Relaxed point defects in LaPd2Li3 (P6/mmm)

Each is one defect in a periodic cell, named by the atoms that it adds and removes. Nearby atoms may have rearranged, and its site needn't be the most stable one. Unless it was free, the lattice is the bulk crystal's, which may come from another functional.

One Li vacancy (La9Li26Pd18, net moment 0.5 μB), relaxed in r2SCAN:
53
Lattice="0 9.3196 0 8.071 -4.6598 0 0 0 -13.3452" pbc="T T T"
Pd 5.358 -3.082 -13.33
La 5.386 0 -13.332
Pd 0.022 3.082 -13.33
Pd 5.358 3.082 -13.33
La 2.69 4.66 -13.316
La 8.066 4.66 -13.332
Pd 0.022 6.238 -13.33
Li 6.726 -2.33 -11.121
Li 3.983 -2.134 -11.121
Li 1.398 2.134 -11.121
Li 3.983 2.134 -11.121
Li 6.726 2.33 -11.121
Li 0.062 4.66 -11.121
Li 5.318 4.66 -11.121
Li 1.398 7.186 -11.121
Pd 5.358 -3.082 -8.912
La 5.386 0 -8.91
Pd 0.022 3.082 -8.912
Pd 5.358 3.082 -8.912
La 2.69 4.66 -8.926
La 8.066 4.66 -8.91
Pd 0.022 6.238 -8.912
Pd 2.69 -1.533 -8.825
Pd 2.69 1.533 -8.825
Li 6.726 -2.33 -6.684
Li 1.352 2.332 -6.685
Li 4.029 2.332 -6.685
Li 6.726 2.33 -6.684
Li 0.001 4.66 -6.689
Li 5.379 4.66 -6.689
Li 1.352 6.987 -6.685
Li 4.029 6.987 -6.685
Li 2.69 0 -6.641
La 5.39 0 -4.448
Pd 2.69 1.562 -4.448
Pd 0.008 3.106 -4.448
Pd 5.373 3.106 -4.448
La 2.69 4.66 -4.448
La 8.061 4.66 -4.448
Pd 0.008 6.213 -4.448
Pd 5.373 6.213 -4.448
Pd 2.69 7.758 -4.448
Li 2.69 0 -2.256
Li 6.726 -2.33 -2.213
Li 1.352 2.332 -2.212
Li 4.029 2.332 -2.212
Li 6.726 2.33 -2.213
Li 0.001 4.66 -2.208
Li 5.379 4.66 -2.208
Li 1.352 6.987 -2.212
Li 4.029 6.987 -2.212
Pd 2.69 -1.533 -0.072
Pd 2.69 1.533 -0.072

One La vacancy (La8Li27Pd18, net moment 0.6 μB), relaxed in r2SCAN:
53
Lattice="0 9.3196 0 8.071 -4.6598 0 0 0 -13.3452" pbc="T T T"
Li 6.746 -2.365 -11.241
Li 2.65 0 -11.241
Li 1.325 2.295 -11.241
Li 6.746 2.365 -11.241
Li 5.421 4.66 -11.241
Li 1.325 7.024 -11.241
Li 4.035 -2.33 -11.055
Li 4.035 2.33 -11.055
Li 0 4.66 -11.055
Pd 5.42 -3.129 -8.945
Pd 2.651 -1.531 -8.945
La 5.381 0 -8.917
Pd 2.651 1.531 -8.945
Pd 0 3.061 -8.945
Pd 5.42 3.129 -8.945
La 2.69 4.66 -8.917
Pd 0 6.258 -8.945
La 0 0 -8.834
Li 4.035 -2.33 -6.673
Li 6.712 -2.305 -6.673
Li 2.719 0 -6.673
Li 4.035 2.33 -6.673
Li 6.712 2.305 -6.673
Li 1.359 2.354 -6.673
Li 0 4.66 -6.673
Li 5.352 4.66 -6.673
Li 1.359 6.965 -6.673
La 0 0 -4.511
Pd 5.42 -3.129 -4.4
Pd 2.651 -1.531 -4.4
La 5.381 0 -4.428
Pd 2.651 1.531 -4.4
Pd 0 3.061 -4.4
Pd 5.42 3.129 -4.4
La 2.69 4.66 -4.428
Pd 0 6.258 -4.4
Li 4.035 -2.33 -2.291
Li 4.035 2.33 -2.291
Li 0 4.66 -2.291
Li 6.746 -2.365 -2.104
Li 2.65 0 -2.104
Li 1.325 2.295 -2.104
Li 6.746 2.365 -2.104
Li 5.421 4.66 -2.104
Li 1.325 7.024 -2.104
Pd 5.243 -3.027 0
Pd 2.828 -1.632 0
La 5.381 0 0
Pd 2.828 1.632 0
Pd 5.243 3.027 0
Pd 0 3.265 0
La 2.69 4.66 0
Pd 0 6.055 0

One Pd vacancy (La9Li27Pd17), relaxed in r2SCAN:
53
Lattice="0 9.3196 0 8.071 -4.6598 0 0 0 -13.3452" pbc="T T T"
Li 4.031 -2.327 -11.109
Li 6.691 -2.35 -11.095
Li 2.69 -0.005 -11.109
Li 1.38 2.31 -11.095
Li 4.04 2.333 -11.109
Li 6.721 2.332 -11.109
Li 0 4.699 -11.095
Li 5.381 4.654 -11.109
Li 1.35 6.992 -11.109
Pd 2.69 -1.553 -8.891
La 0 0.009 -8.901
La 5.389 -0.005 -8.901
Pd 2.706 1.544 -8.882
Pd 0 3.107 -8.933
Pd 5.381 3.107 -8.891
La 2.682 4.655 -8.901
Pd 0 6.231 -8.882
Pd 5.365 6.204 -8.882
Li 6.728 -2.329 -6.673
Li 2.695 0.001 -6.673
Li 1.343 2.331 -6.673
Li 4.036 2.326 -6.673
Li 6.729 2.333 -6.673
Li 0 4.658 -6.673
Li 5.376 4.661 -6.673
Li 1.342 6.993 -6.673
Li 4.035 6.985 -6.673
Pd 2.69 -1.553 -4.455
Pd 2.706 1.544 -4.463
Pd 5.381 3.107 -4.455
Pd 0 6.231 -4.463
Pd 5.365 6.204 -4.463
La 0 0.009 -4.444
La 5.389 -0.005 -4.444
Pd 0 3.107 -4.413
La 2.682 4.655 -4.444
Li 6.691 -2.35 -2.25
Li 1.38 2.31 -2.25
Li 0 4.699 -2.25
Li 4.031 -2.327 -2.236
Li 2.69 -0.005 -2.236
Li 4.04 2.333 -2.236
Li 6.721 2.332 -2.236
Li 5.381 4.654 -2.236
Li 1.35 6.992 -2.236
Pd 2.69 -1.553 0
La 5.356 0.014 0
Pd 2.748 1.52 0
Pd 5.381 3.107 0
La 2.715 4.674 0
Pd 5.323 6.18 0
Pd 0 6.279 0
La 0 9.291 0
